Computed properties of SrHgPI (Pmm2)

This crystal was built from SrHgPBr (Pmm2; itself a randomly generated crystal) by replacing Br by I.

PBE: plane-wave DFT (our DFT code), gave the structure
G0W0@PBE: many-body GW (ABINIT), at the PBE geometry
MACE-MPA-0: machine-learned potential, relaxed for itself

Computing times, on virtual CPUs of a shared Intel Xeon (Granite Rapids) server
Method | k-points | One run
PBE (our DFT code) | 7×5×6 | 27 s on 1 CPU
r2SCAN+D3(BJ)-ATM (our DFT code) | 7×5×6 | 39 s on 1 CPU
HSEsol (VASP) | 4×3×4 | not given
G0W0@PBE (ABINIT) | 3×2×3 | not given
MACE-MPA-0 | n/a | under 1 s on 1 CPU
One run is the wall time to compute the 4-atom cell from scratch, at fixed geometry with those k-points, plus any analysis of its bands, orbitals and charges, which differs between methods.

The G0W0@PBE k-mesh misses a band edge, which was reached by a step of 0.35 eV along the PBE bands. Spin-orbit coupling is left out of the properties listed below, though the crystal holds Hg and I. The formation energy's elemental references include the I2 molecule and orthorhombic P.

{"space_group": "Pmm2 (No. 25)", "abc_angstrom": [4.597, 6.088, 5.093], "angles": [90, 90, 90], "sites": [["P", "1b", 0, 0.5, 0.3964], ["I", "1c", 0.5, 0, 0.8225], ["Sr", "1a", 0, 0, 0.3244], ["Hg", "1d", 0.5, 0.5, 0.2205]]}

Sr has 4 I at 3.42 to 3.44 and 2 P at 3.07 Å.

Property | Method and value
Band gap (eV) | PBE gives 0.98, G0W0@PBE gives 1.98
Formation energy (eV/atom) | PBE gives −0.763, MACE-MPA-0 gives −0.751
Volume per atom (Å³) | PBE gives 35.63, MACE-MPA-0 gives 36.13
Bulk modulus (GPa) | PBE gives 21, MACE-MPA-0 gives 22
Shear modulus (GPa) | PBE gives 13, MACE-MPA-0 gives 12

In PBE the gap is direct; the valence edge is mainly P p; the conduction edge is mainly Sr d and Hg p. PBE+D3(BJ) in the program VASP disagrees on the volume per atom, giving 33.06 Å³.

At 0 K, PBE finds no imaginary vibration at the zone centre, though MACE-MPA-0 finds a vibration that is very soft or unstable.